Relaxed point defects in Sr3SiO (Pnma)

Each is one defect in a periodic cell, named by the atoms that it adds and removes. Nearby atoms may have rearranged, and its site needn't be the most stable one. Unless it was free, the lattice is the bulk crystal's, which may come from another functional.

Si in place of one O atom (O11Si13Sr36, charge -1, atomic moments summing to 0.4 μB), loosely relaxed in r2SCAN+rVV10:
60
Lattice="7.1001 0 -7.1002 0 -10.047 0 -14.2002 0 -7.1002" pbc="T T T"
Sr -6.941 -7.348 -13.375
Sr -5.077 -4.588 -12.641
Sr -4.817 -0.537 -12.624
Sr -8.715 -4.542 -12.254
Sr -8.586 -0.54 -11.872
Sr -3.498 -7.548 -11.006
Si -0.151 -7.521 -10.648
O -3.533 -5.031 -10.64
O -3.477 -0.028 -10.574
Si -6.822 -2.663 -10.522
Si -7.308 -7.546 -10.339
Sr -3.499 -2.551 -10.155
Sr -10.887 -2.525 -10.144
Sr 1.469 -9.781 -9.166
Sr -5.547 -9.813 -9.087
Sr 1.572 -5.263 -9.068
Sr -5.497 -5.316 -9.04
Sr -1.965 -5.327 -8.685
Sr -9.016 -5.238 -8.701
Sr -2.002 -9.775 -8.607
Sr -9.179 -9.759 -8.539
Sr -7.128 -2.522 -7.429
Sr -0.049 -2.522 -7.439
Si -3.699 -7.544 -7.175
Si 3.208 -7.411 -7.154
Si -10.771 -7.489 -7.066
O -7.055 -5.027 -7.057
O -0.047 -5.022 -7.142
Si -10.299 -2.637 -7.053
Si 3.68 -2.564 -7.138
O -7.113 -0.003 -7.079
O 0.012 -0.001 -7.121
Si -3.39 -2.506 -7.027
Sr -7.042 -7.528 -6.769
Sr 0.035 -7.529 -6.773
Sr 2.086 -0.286 -5.67
Sr -5.093 -0.272 -5.601
Sr 1.922 -4.814 -5.507
Sr -5.13 -4.725 -5.523
Sr -1.599 -4.737 -5.153
Sr -8.671 -4.786 -5.128
Sr -1.553 -0.232 -5.112
Sr -8.566 -0.272 -5.03
Sr -3.587 -7.501 -4.053
Sr 3.794 -7.529 -4.06
Si 0.214 -2.505 -3.868
Si -0.269 -7.387 -3.681
O -3.625 -10.023 -3.629
O -3.57 -5.021 -3.562
O 3.55 -5.027 -3.551
Si -6.938 -2.529 -3.56
O 3.551 -0.003 -3.551
Sr -3.596 -2.504 -3.194
Sr 1.489 -9.504 -2.333
Sr 1.616 -5.509 -1.946
Sr -2.28 -9.513 -1.582
Sr -2.014 -5.462 -1.57
Sr -0.152 -2.703 -0.83
O 0 -5.025 0
Si 0.002 -0.001 -0.002

Si in place of one Sr atom (O12Si13Sr35, charge +2), loosely relaxed in r2SCAN+rVV10:
60
Lattice="7.1001 0 -7.1002 0 -10.047 0 -14.2002 0 -7.1002" pbc="T T T"
O -7.097 -5.097 -14.189
O -7.106 -0.016 -14.138
Sr -7.04 -7.579 -13.724
Sr -5.094 -4.726 -12.635
Sr -8.844 -4.724 -12.393
Sr -5.19 -0.276 -12.392
Sr -8.733 -0.443 -12.265
Sr -3.482 -7.606 -10.977
O -3.335 -0.071 -10.778
Si -7.086 -2.783 -10.733
O -3.587 -4.961 -10.624
O -10.634 -0.019 -10.643
Si -0.135 -7.527 -10.519
Si -6.96 -7.903 -10.404
Sr -10.776 -2.531 -10.273
Sr -3.836 -2.409 -10.113
Sr 1.561 -9.835 -9.132
Sr -5.555 -5.309 -9.056
Sr 1.627 -5.272 -9.056
Sr -9.02 -9.792 -8.754
Sr -1.957 -5.262 -8.755
Sr -2.083 -9.863 -8.683
Sr -9.095 -5.125 -8.699
Si -5.798 -8.816 -8.561
Sr -6.955 -2.403 -7.668
O -6.811 -9.728 -7.45
Sr -0.032 -2.52 -7.516
Si -4.075 -7.695 -7.368
Si -10.761 -7.53 -7.129
Si 3.491 -7.54 -7.078
O -0.013 -5.054 -7.114
O -7.148 -4.915 -7.09
Si 3.666 -2.537 -7.089
Si -10.508 -2.43 -7.091
O -0.018 -0.018 -7.115
Si -3.368 -2.664 -6.986
Sr 0.182 -7.565 -6.806
Sr -7.413 -7.32 -6.473
Sr -5.041 -0.292 -5.634
Sr 1.918 -4.762 -5.498
Sr -5.224 -4.677 -5.45
Sr 1.964 -0.301 -5.52
Sr -1.536 -4.708 -5.111
Sr -8.774 -4.473 -5.127
Sr -8.666 -0.342 -5.148
Sr -1.488 -0.331 -5.083
Sr -3.542 -7.553 -3.96
Sr 3.514 -7.572 -3.914
O -3.531 -10.036 -3.618
Si -0.127 -7.583 -3.596
O -3.539 -5.069 -3.593
O 3.541 -5.073 -3.556
Si -6.89 -2.468 -3.592
Si 0.137 -2.548 -3.544
Sr -3.546 -2.513 -3.178
Sr 1.573 -5.365 -1.957
Sr 1.627 -9.814 -1.863
Sr -1.955 -9.78 -1.579
Sr -1.924 -5.343 -1.636
Sr 0.005 -2.543 -0.382

Si in place of one Sr atom (O12Si13Sr35, charge -2, atomic moments summing to 0.7 μB), loosely relaxed in r2SCAN+rVV10:
60
Lattice="7.1001 0 -7.1002 0 -10.047 0 -14.2002 0 -7.1002" pbc="T T T"
O -7.121 -5.076 -14.159
O -7.094 -0.019 -14.112
Sr -6.951 -7.579 -13.66
Sr -5.1 -4.77 -12.604
Sr -4.995 -0.376 -12.489
Sr -8.848 -4.779 -12.295
Sr -8.581 -0.225 -12.08
Sr -3.249 -7.694 -11.077
Si -7.015 -2.741 -10.798
O -3.224 -0.169 -10.752
O -3.522 -5.077 -10.666
Si -7.872 -7.171 -10.57
O -10.643 -0.002 -10.612
Si -6.159 -8.564 -10.326
Sr -10.714 -2.489 -10.273
Sr -3.717 -2.496 -10.166
Sr -5.529 -5.507 -9.175
Sr 1.508 -9.838 -9.111
Sr 1.622 -5.283 -9.026
Sr -8.908 -9.73 -8.662
Sr -1.935 -5.252 -8.719
Sr -2.239 -9.807 -8.574
Sr -9.13 -5.154 -8.64
Sr -6.885 -2.423 -7.697
Sr -0.075 -2.504 -7.445
O -7.029 -5.042 -7.178
Si -10.803 -7.523 -7.141
Si 3.388 -7.546 -7.093
O 0.007 -5.026 -7.089
Si -10.498 -2.558 -7.094
Si 3.657 -2.506 -7.061
O -0.031 -0.013 -7.086
Si -3.329 -2.585 -6.99
O -7.113 -0.062 -6.976
Sr -6.886 -7.656 -6.902
Si -3.48 -7.388 -6.944
Sr -0.012 -7.554 -6.774
Sr -5.014 -0.236 -5.681
Sr -5.139 -4.81 -5.525
Sr 1.89 -4.708 -5.483
Sr 2.006 -0.262 -5.529
Sr -8.632 -4.759 -5.19
Sr -1.621 -4.825 -5.135
Sr -8.481 -0.532 -5.065
Sr -1.522 -0.25 -5.037
Sr -3.551 -7.563 -3.83
Sr 3.329 -7.521 -3.845
Si -7.092 -7.514 -3.599
Si -0.11 -7.579 -3.481
O -3.519 -5.047 -3.496
O 3.418 -4.972 -3.536
Si -6.856 -2.665 -3.497
Si 0.106 -2.527 -3.498
O -3.543 -0.025 -3.529
Sr -3.571 -2.531 -3.187
Sr 1.543 -5.256 -1.912
Sr 1.639 -9.834 -1.834
Sr -1.933 -5.357 -1.577
Sr -1.976 -9.78 -1.498
Sr -0.1 -2.529 -0.249

Si in place of one Sr atom (O12Si13Sr35, charge -4), relaxed in r2SCAN+rVV10:
60
Lattice="7.1001 0 -7.1002 0 -10.047 0 -14.2002 0 -7.1002" pbc="T T T"
Sr -5.083 -9.912 -12.916
Sr -5.103 -5.186 -12.943
Sr -8.526 -9.486 -12.272
Sr -8.545 -5.576 -12.231
Si -6.243 -7.564 -11.522
Sr -3.207 -7.536 -10.969
Sr -10.393 -2.52 -10.876
O -3.479 -4.971 -10.736
Si -7.154 -2.512 -10.68
O -3.47 -0.062 -10.733
Sr -3.954 -2.518 -10.634
Si -7.926 -7.502 -9.853
Sr -5.61 -9.609 -9.29
Sr -5.629 -5.456 -9.292
Sr 1.654 -9.915 -9.096
Sr 1.643 -5.154 -9.104
Sr -2.006 -0.02 -8.757
Sr -2.023 -5.007 -8.748
Sr -9.134 -0.016 -8.69
Sr -9.14 -5.016 -8.645
Sr -6.88 -2.512 -7.529
Sr 0.07 -2.514 -7.292
Si -3.592 -7.536 -7.194
O -0.012 -5.023 -7.183
Si 3.441 -2.527 -7.179
O -0.004 -0.005 -7.18
Si -10.446 -7.545 -7.09
Sr -0.07 -7.536 -7.081
Si 3.349 -7.543 -7.118
O -7.048 -4.95 -7.095
Si -10.602 -2.505 -7.124
Si -3.424 -2.509 -7.133
O -7.048 -0.073 -7.108
Sr -7.208 -7.54 -6.817
Sr 6.651 -2.51 -6.831
Sr 2.005 -4.995 -5.569
Sr -5.102 -4.826 -5.597
Sr -5.104 -0.208 -5.598
Sr 2.013 -0.039 -5.558
Sr -1.559 -4.909 -5.187
Sr -8.66 -4.648 -5.195
Sr -8.664 -0.371 -5.208
Sr -1.56 -0.117 -5.194
Sr -3.582 -7.533 -3.925
Si 0.039 -2.518 -3.766
Si -0.128 -7.535 -3.73
O -3.493 -10.027 -3.593
Si -7.035 -7.536 -3.556
O -3.499 -5.041 -3.59
O 3.443 -5.002 -3.566
Si -6.914 -2.504 -3.562
O 3.454 -0.02 -3.558
Sr -3.385 -2.512 -3.274
Sr 3.184 -7.532 -3.238
Sr 1.46 -4.738 -2.025
Sr 1.479 -0.295 -2.004
Sr -1.828 -9.579 -1.584
Sr -1.843 -5.465 -1.56
O -0.045 -4.83 -0.09
O -0.05 -0.196 -0.105

Si in place of one Sr atom (O12Si13Sr35, charge +1, atomic moments summing to 0.3 μB), relaxed in r2SCAN+rVV10:
60
Lattice="7.1001 0 -7.1002 0 -10.047 0 -14.2002 0 -7.1002" pbc="T T T"
O -7.101 -5.085 -14.187
O -7.112 -0.005 -14.137
Sr -7.015 -7.568 -13.702
Sr -5.089 -4.711 -12.631
Sr -8.814 -4.742 -12.357
Sr -8.747 -0.418 -12.268
Sr -5.231 -0.281 -12.326
Sr -3.48 -7.607 -10.999
O -3.315 -0.061 -10.807
Si -7.086 -2.75 -10.748
O -3.585 -4.966 -10.624
O -10.648 -0.019 -10.645
Si -0.133 -7.501 -10.545
Si -7.001 -7.888 -10.406
Sr -10.758 -2.529 -10.276
Sr -3.83 -2.397 -10.107
Sr 1.546 -9.822 -9.131
Sr -5.572 -5.379 -9.085
Sr 1.608 -5.265 -9.069
Sr -8.999 -9.785 -8.767
Sr -2.142 -9.837 -8.671
Sr -2.003 -5.284 -8.712
Sr -9.093 -5.142 -8.695
Si -5.741 -9.01 -8.595
Sr -6.926 -2.403 -7.69
Sr -0.048 -2.52 -7.525
O -6.862 -9.74 -7.385
Si -4.062 -7.652 -7.317
Si -10.761 -7.517 -7.13
Si 3.469 -7.545 -7.067
O -0.016 -5.055 -7.114
O -7.139 -4.908 -7.112
Si 3.665 -2.54 -7.09
Si -10.526 -2.426 -7.1
O -0.027 -0.017 -7.119
Si -3.333 -2.637 -6.976
Sr 0.145 -7.566 -6.812
Sr -7.341 -7.344 -6.545
Sr -5.03 -0.287 -5.641
Sr 1.929 -4.761 -5.514
Sr -5.192 -4.685 -5.492
Sr 1.949 -0.293 -5.516
Sr -8.655 -0.357 -5.177
Sr -1.536 -4.72 -5.106
Sr -8.749 -4.479 -5.122
Sr -1.505 -0.315 -5.091
Sr -3.544 -7.552 -3.985
Sr 3.54 -7.568 -3.888
O -3.534 -10.035 -3.601
Si -0.121 -7.577 -3.595
O -3.537 -5.067 -3.583
O 3.531 -5.063 -3.557
Si -6.868 -2.465 -3.596
Si 0.142 -2.538 -3.536
Sr -3.555 -2.515 -3.184
Sr 1.569 -5.372 -1.953
Sr 1.65 -9.803 -1.83
Sr -1.949 -9.747 -1.589
Sr -1.941 -5.362 -1.618
Sr -0.007 -2.529 -0.363

Si in place of one Sr atom (O12Si13Sr35, charge -1, atomic moments summing to 0.3 μB), loosely relaxed in r2SCAN+rVV10:
60
Lattice="7.1001 0 -7.1002 0 -10.047 0 -14.2002 0 -7.1002" pbc="T T T"
O -7.115 -5.071 -14.162
O -7.094 -0.02 -14.13
Sr -6.974 -7.584 -13.686
Sr -5.114 -4.777 -12.591
Sr -4.973 -0.362 -12.534
Sr -8.869 -4.759 -12.334
Sr -8.635 -0.285 -12.148
Sr -3.282 -7.692 -11.036
Si -7.019 -2.725 -10.773
O -3.236 -0.153 -10.758
O -3.53 -5.078 -10.662
O -10.626 -10.04 -10.609
Si -7.75 -7.126 -10.587
Si -6.217 -8.674 -10.266
Sr -10.76 -2.494 -10.291
Sr -3.694 -2.483 -10.188
Sr 1.508 -9.843 -9.112
Sr -5.434 -5.421 -9.057
Sr 1.652 -5.289 -8.996
Sr -1.883 -5.237 -8.752
Sr -8.972 -9.828 -8.601
Sr -2.238 -9.826 -8.567
Sr -9.107 -5.104 -8.649
Sr -6.861 -2.418 -7.646
Sr -0.059 -2.505 -7.43
O -7.038 -5.023 -7.163
Si -10.788 -7.514 -7.145
Si 3.426 -7.545 -7.066
O 0.012 -5.033 -7.087
Si -10.516 -2.559 -7.106
Si 3.654 -2.499 -7.052
O -0.035 -0.01 -7.089
Si -3.504 -7.387 -6.987
Si -3.358 -2.605 -7.003
O -7.128 -0.067 -6.964
Sr -6.932 -7.661 -6.936
Sr -0.026 -7.555 -6.776
Sr -5.005 -0.209 -5.699
Sr -5.173 -4.82 -5.478
Sr 1.871 -4.739 -5.459
Sr 1.988 -0.231 -5.527
Sr -8.654 -4.764 -5.198
Sr -1.646 -4.811 -5.163
Sr -8.447 -0.498 -5.015
Sr -1.523 -0.269 -5.043
Sr -3.546 -7.563 -3.85
Sr 3.395 -7.518 -3.81
Si -7.104 -7.512 -3.599
Si -0.092 -7.571 -3.507
O -3.522 -5.053 -3.5
O 3.441 -4.98 -3.533
Si -6.879 -2.684 -3.479
Si 0.103 -2.535 -3.513
O -3.546 -0.019 -3.542
Sr -3.593 -2.529 -3.193
Sr 1.611 -9.817 -1.868
Sr 1.566 -5.269 -1.902
Sr -1.909 -5.346 -1.609
Sr -1.986 -9.793 -1.518
Sr -0.065 -2.529 -0.286

Si in place of one Sr atom (O12Si13Sr35, charge -3, atomic moments summing to 0.3 μB), relaxed in r2SCAN+rVV10:
60
Lattice="7.1001 0 -7.1002 0 -10.047 0 -14.2002 0 -7.1002" pbc="T T T"
Sr -5.071 -9.954 -12.915
Sr -5.089 -5.18 -12.906
Sr -8.549 -9.536 -12.268
Sr -8.595 -5.492 -12.24
Si -6.218 -7.607 -11.42
Sr -3.175 -7.535 -10.947
O -3.481 -4.974 -10.738
Si -7.155 -2.512 -10.683
O -3.477 -0.056 -10.737
Sr -3.921 -2.521 -10.648
Si -7.967 -7.461 -9.922
Sr -5.562 -9.678 -9.259
Sr -5.611 -5.422 -9.273
Sr 1.655 -9.899 -9.101
Sr 1.643 -5.165 -9.106
Sr -1.985 -0.047 -8.762
Sr -2.018 -4.987 -8.741
Sr -9.136 -0.041 -8.707
Sr -9.155 -4.972 -8.642
Sr -6.881 -2.511 -7.505
Sr 0.093 -2.516 -7.296
Si -3.605 -7.538 -7.231
O -0.016 -5.023 -7.184
Si -3.452 -2.502 -7.156
Si 3.46 -2.538 -7.161
O -0.003 -0.007 -7.181
Si -10.449 -7.551 -7.102
Sr -0.092 -7.537 -7.081
Si 3.363 -7.538 -7.094
O -7.05 -4.953 -7.108
Si -10.612 -2.51 -7.119
O -7.046 -0.05 -7.146
Sr 6.678 -2.513 -6.876
Sr -7.192 -7.525 -6.846
Sr 1.981 -5.002 -5.567
Sr -5.1 -4.83 -5.589
Sr -5.108 -0.196 -5.585
Sr 2.002 -0.031 -5.567
Sr -1.558 -4.892 -5.179
Sr -8.643 -4.658 -5.186
Sr -8.656 -0.347 -5.217
Sr -1.56 -0.137 -5.192
Sr -3.568 -7.533 -3.945
Sr 3.75 -2.516 -3.78
Si -0.125 -7.536 -3.732
Si 0.037 -2.522 -3.737
O -3.494 -10.026 -3.593
Si -7.027 -7.532 -3.59
O -3.499 -5.042 -3.592
O 3.451 -5.008 -3.568
Si -6.922 -2.494 -3.568
O 3.458 -0.019 -3.567
Sr 3.174 -7.535 -3.268
Sr -3.396 -2.512 -3.26
Sr 1.455 -4.78 -2.012
Sr 1.465 -0.255 -2.014
Sr -1.839 -9.584 -1.579
Sr -1.852 -5.459 -1.558
O -0.044 -0.175 -0.087
O -0.043 -4.87 -0.047

Sr in place of one O atom (O11Si12Sr37, charge +2, atomic moments summing to 0.8 μB), relaxed in r2SCAN+rVV10:
60
Lattice="7.1001 0 -7.1002 0 -10.047 0 -14.2002 0 -7.1002" pbc="T T T"
Sr -7.111 -7.222 -13.347
Sr -5.025 -4.603 -12.633
Sr -4.694 -0.53 -12.511
Sr -8.635 -4.42 -12.178
Sr -8.653 -0.415 -11.732
Sr -3.495 -7.534 -11.056
Si -0.184 -7.51 -10.696
O -3.498 -5.045 -10.658
Si -6.678 -2.477 -10.719
O -3.409 -0.032 -10.588
Si -7.364 -7.532 -10.339
Sr -10.876 -2.572 -10.131
Sr -3.392 -2.561 -10.113
Sr 1.379 -9.772 -9.204
Sr -5.536 -9.783 -9.106
Sr -5.532 -5.291 -9.123
Sr 1.489 -5.315 -9.134
Sr -2.014 -9.684 -8.58
Sr -9.157 -5.401 -8.583
Sr -1.977 -5.397 -8.634
Sr -9.214 -9.725 -8.459
Sr -7.185 -2.523 -7.582
Sr -0.154 -2.522 -7.432
Si -3.742 -7.52 -7.176
O 0.011 -10.032 -7.103
Si -11.17 -7.715 -7.122
Si 3.232 -7.408 -7.125
O -14.196 -5.028 -7.102
O -7.099 -5.016 -7.122
O 0.009 -5.037 -7.085
Si -10.333 -2.637 -7.08
Si 4.079 -2.326 -7.079
O -7.107 -0.02 -7.104
Sr 7.091 -0.012 -7.096
Si -3.359 -2.524 -7.03
Sr -6.944 -7.531 -6.771
Sr 0.085 -7.53 -6.624
Sr 2.117 -0.322 -5.741
Sr -5.121 -4.65 -5.563
Sr 2.065 -4.643 -5.623
Sr -5.085 -0.361 -5.622
Sr -1.564 -4.757 -5.091
Sr -8.584 -4.731 -5.079
Sr -1.559 -0.264 -5.101
Sr -8.475 -0.272 -5.002
Sr -3.711 -7.492 -4.092
Sr 3.78 -7.481 -4.075
Si 0.267 -2.517 -3.869
O -3.686 -10.021 -3.617
O 3.553 -5.026 -3.553
Si -0.42 -7.572 -3.484
O -3.592 -5.008 -3.546
Si -6.916 -2.537 -3.506
O 3.549 -0.001 -3.549
Sr -3.603 -2.519 -3.143
Sr 1.556 -9.637 -2.457
Sr 1.542 -5.634 -2.03
Sr -2.405 -9.515 -1.693
Sr -2.074 -5.447 -1.564
Sr 0.014 -2.835 -0.864

Sr in place of one O atom (O11Si12Sr37, charge +4), loosely relaxed in r2SCAN+rVV10:
60
Lattice="7.1001 0 -7.1002 0 -10.047 0 -14.2002 0 -7.1002" pbc="T T T"
Sr -6.976 -2.632 -12.938
Sr -4.932 -5.062 -12.603
Sr -4.923 -9.896 -12.522
Sr -8.748 -5.371 -12.254
Sr -8.8 -9.692 -12.185
Si -6.997 -7.533 -10.683
O -10.611 -5.028 -10.682
O -3.504 -10.004 -10.599
Si -0.08 -7.512 -10.638
O -3.505 -4.983 -10.619
Sr -10.369 -2.49 -10.619
Sr -3.649 -7.486 -10.494
Sr -3.322 -2.478 -10.513
Si -7.237 -2.492 -10.119
Sr 1.466 -9.743 -9.122
Sr 1.481 -5.306 -9.125
Sr -5.5 -4.841 -9.02
Sr -5.529 -0.125 -9.019
Sr -9.017 -9.775 -8.677
Sr -8.951 -5.225 -8.735
Sr -2.004 -9.807 -8.582
Sr -1.986 -5.172 -8.586
Sr -0.097 -2.478 -7.448
Sr -13.842 -7.34 -7.16
O -7.121 -10.018 -7.052
O -0.005 -9.989 -7.104
Si -10.655 -7.471 -7.099
Si -3.611 -7.482 -7.133
O -7.108 -4.993 -7.054
O 0.027 -5.01 -7.097
Si -3.418 -2.479 -7.107
Si -10.979 -2.394 -7.145
Si 3.959 -2.36 -7.085
Sr -6.835 -7.505 -6.995
Sr -7.496 -2.48 -6.993
Si 3.407 -7.492 -6.938
Sr 0 -7.501 -6.692
Sr -5.095 -4.713 -5.568
Sr 2.059 -4.71 -5.646
Sr -5.117 -0.263 -5.565
Sr 2.004 -0.19 -5.636
Sr -1.543 -4.742 -5.081
Sr -1.577 -0.244 -5.108
Sr -8.605 -9.886 -5.035
Sr -8.584 -5.141 -5.028
Si 0.44 -2.468 -4.142
Sr -3.659 -7.505 -4.048
O -3.609 -10.008 -3.556
O 3.562 -9.971 -3.567
Sr 3.15 -7.489 -3.593
Si -7.047 -2.49 -3.604
O -3.574 -5.012 -3.524
Si -0.135 -7.549 -3.35
Sr -3.805 -2.493 -3.243
Sr 1.692 -0.125 -2.077
Sr 1.756 -4.874 -1.972
Sr -2.203 -9.552 -1.638
Sr -2.135 -5.509 -1.581
Sr -0.527 -2.727 -1.482
O 0.018 -4.867 -0.025

Sr in place of one O atom (O11Si12Sr37, charge -2), loosely relaxed in r2SCAN+rVV10:
60
Lattice="7.1001 0 -7.1002 0 -10.047 0 -14.2002 0 -7.1002" pbc="T T T"
O -7.099 -5.033 -14.192
Sr -7.1 -0.013 -14.193
Sr -7.089 -7.259 -13.152
Sr -5.065 -4.598 -12.635
Sr -4.766 -0.697 -12.596
Sr -8.643 -4.327 -12.227
Sr -8.565 -0.616 -11.723
Sr -3.629 -7.603 -11.04
Si -0.204 -7.539 -10.638
O -3.522 -5.092 -10.632
O -10.651 -5.034 -10.643
O -3.471 -0.087 -10.58
O -10.649 -0.009 -10.643
Si -6.666 -2.66 -10.442
Si -7.379 -7.557 -10.16
Sr -3.454 -2.596 -10.105
Sr -10.955 -2.536 -10.038
Sr 1.446 -9.8 -9.182
Sr -5.595 -9.876 -9.107
Sr 1.518 -5.242 -9.127
Sr -5.54 -5.322 -9.047
Sr -1.996 -5.417 -8.66
Sr -2.021 -9.736 -8.603
Sr -9.122 -5.345 -8.625
Sr -9.265 -9.734 -8.47
Sr -7.158 -2.547 -7.403
Sr -0.128 -2.515 -7.437
Si -3.74 -7.562 -7.194
Si 3.139 -7.317 -7.201
O -0.034 -5.008 -7.164
O 0.02 -10.04 -7.14
Si -11.137 -7.727 -7.06
Si 4.043 -2.342 -7.126
O -7.062 -5.059 -7.023
Si -10.233 -2.749 -6.984
Si -3.357 -2.507 -6.995
O -7.117 -0.026 -7.047
Sr 0.063 -7.52 -6.784
Sr -6.966 -7.551 -6.748
Sr 2.168 -0.337 -5.718
Sr 2.025 -4.717 -5.564
Sr -5.076 -0.334 -5.584
Sr -5.1 -4.65 -5.526
Sr -8.614 -4.824 -5.06
Sr -1.556 -4.745 -5.14
Sr -1.502 -0.194 -5.08
Sr -8.544 -0.272 -5.006
Sr -3.642 -7.47 -4.084
Sr 3.86 -7.531 -4.148
Si 0.283 -2.512 -4.027
Si -0.43 -7.407 -3.747
O -3.626 -9.979 -3.608
O -3.574 -4.975 -3.555
Si -6.893 -2.531 -3.549
Sr -3.47 -2.465 -3.147
Sr 1.467 -9.455 -2.461
Sr 1.544 -5.74 -1.955
Sr -2.332 -9.371 -1.591
Sr -2.029 -5.473 -1.554
Sr -0.009 -2.808 -1.038

Sr in place of one O atom (O11Si12Sr37, charge +3, atomic moments summing to 0.4 μB), loosely relaxed in r2SCAN+rVV10:
60
Lattice="7.1001 0 -7.1002 0 -10.047 0 -14.2002 0 -7.1002" pbc="T T T"
Sr -7.087 -7.206 -13.362
Sr -5.043 -4.578 -12.605
Sr -4.753 -0.434 -12.399
Sr -8.637 -4.421 -12.176
Sr -8.661 -0.428 -11.7
Sr -3.5 -7.503 -11.016
Si -0.178 -7.506 -10.679
O -3.504 -5.017 -10.65
Si -6.692 -2.474 -10.693
O -10.657 -10.041 -10.641
O -3.405 -0.01 -10.545
Si -7.341 -7.542 -10.352
Sr -10.896 -2.566 -10.161
Sr -3.39 -2.54 -10.084
Sr 1.395 -9.796 -9.215
Sr -5.533 -5.274 -9.1
Sr 1.506 -5.324 -9.145
Sr -5.53 -9.772 -9.048
Sr -1.996 -9.662 -8.574
Sr -9.168 -5.393 -8.592
Sr -1.964 -5.394 -8.628
Sr -9.231 -9.718 -8.441
Sr -7.246 -2.501 -7.574
Sr -0.136 -2.526 -7.451
Si -3.754 -7.512 -7.196
O 0.036 -10.035 -7.112
Si -11.158 -7.693 -7.101
Si 3.386 -7.526 -7.1
O 0.059 -5.056 -7.086
O -7.153 -4.986 -7.121
Si -10.494 -2.517 -7.109
Si 4.102 -2.325 -7.09
O -7.133 -0.011 -7.088
Sr 7.05 -0.04 -7.086
Si -3.342 -2.539 -7.014
Sr -6.965 -7.516 -6.757
Sr 0.146 -7.542 -6.633
Sr 2.133 -0.322 -5.747
Sr 2.082 -4.652 -5.623
Sr -5.132 -4.647 -5.575
Sr -5.102 -0.396 -5.631
Sr -1.568 -0.28 -5.156
Sr -1.563 -4.777 -5.107
Sr -8.604 -4.725 -5.063
Sr -8.496 -0.262 -4.987
Sr -3.711 -7.503 -4.131
Sr 3.797 -7.483 -4.049
Si 0.249 -2.513 -3.868
O -3.696 -10.033 -3.665
O -3.589 -5.027 -3.552
O 3.552 -5.025 -3.555
Si -0.396 -7.585 -3.513
Si -6.918 -2.546 -3.526
Sr -3.594 -2.54 -3.18
Sr 1.561 -9.628 -2.448
Sr 1.549 -5.643 -2.033
Sr -2.357 -9.591 -1.817
Sr -2.051 -5.485 -1.601
Sr 0.009 -2.871 -0.868
O 0.004 -5.034 -0.004

Sr in place of one O atom (O11Si12Sr37, charge +1, atomic moments summing to 1.2 μB), relaxed in r2SCAN+rVV10:
60
Lattice="7.1001 0 -7.1002 0 -10.047 0 -14.2002 0 -7.1002" pbc="T T T"
Sr -7.105 -0.012 -14.191
Sr -7.126 -7.229 -13.35
Sr -5.048 -4.63 -12.612
Sr -4.762 -0.603 -12.498
Sr -8.658 -4.416 -12.195
Sr -8.603 -0.522 -11.696
Sr -3.557 -7.566 -11.04
Si -0.194 -7.521 -10.669
O -3.515 -5.067 -10.642
O -3.449 -0.062 -10.573
Si -6.71 -2.609 -10.542
Si -7.345 -7.576 -10.331
Sr -10.915 -2.551 -10.11
Sr -3.441 -2.581 -10.089
Sr 1.426 -9.782 -9.208
Sr -5.553 -9.835 -9.07
Sr -5.539 -5.318 -9.078
Sr 1.512 -5.282 -9.143
Sr -1.981 -5.401 -8.652
Sr -2.002 -9.707 -8.602
Sr -9.126 -5.363 -8.617
Sr -9.243 -9.742 -8.455
Sr -7.2 -2.532 -7.474
Sr -0.128 -2.507 -7.454
Si -3.748 -7.544 -7.201
Si 3.252 -7.376 -7.154
O 0.035 -10.03 -7.132
Si -11.155 -7.714 -7.098
O -7.105 -5.04 -7.077
O 0.008 -5.005 -7.132
Si 4.065 -2.332 -7.101
O -7.13 -0.015 -7.072
Si -10.35 -2.674 -7.049
Si -3.349 -2.508 -7.006
Sr -6.968 -7.538 -6.751
Sr 0.102 -7.512 -6.732
Sr 2.145 -0.308 -5.745
Sr 2.03 -4.687 -5.594
Sr -5.117 -4.648 -5.551
Sr -5.094 -0.346 -5.6
Sr -8.607 -4.766 -5.062
Sr -1.559 -4.734 -5.131
Sr -1.544 -0.215 -5.136
Sr -8.521 -0.274 -4.996
Sr -3.655 -7.464 -4.116
Sr 3.818 -7.497 -4.094
Si 0.248 -2.478 -3.878
Si -0.383 -7.441 -3.667
O -3.645 -9.983 -3.632
O -3.579 -4.979 -3.562
O 3.549 -5.024 -3.552
Si -6.905 -2.531 -3.535
O 3.548 0.001 -3.549
Sr -3.542 -2.479 -3.162
Sr 1.5 -9.528 -2.494
Sr 1.563 -5.64 -2.007
Sr -2.334 -9.443 -1.704
Sr -2.049 -5.427 -1.592
Sr 0.029 -2.826 -0.863
O 0.001 -5.026 -0.002
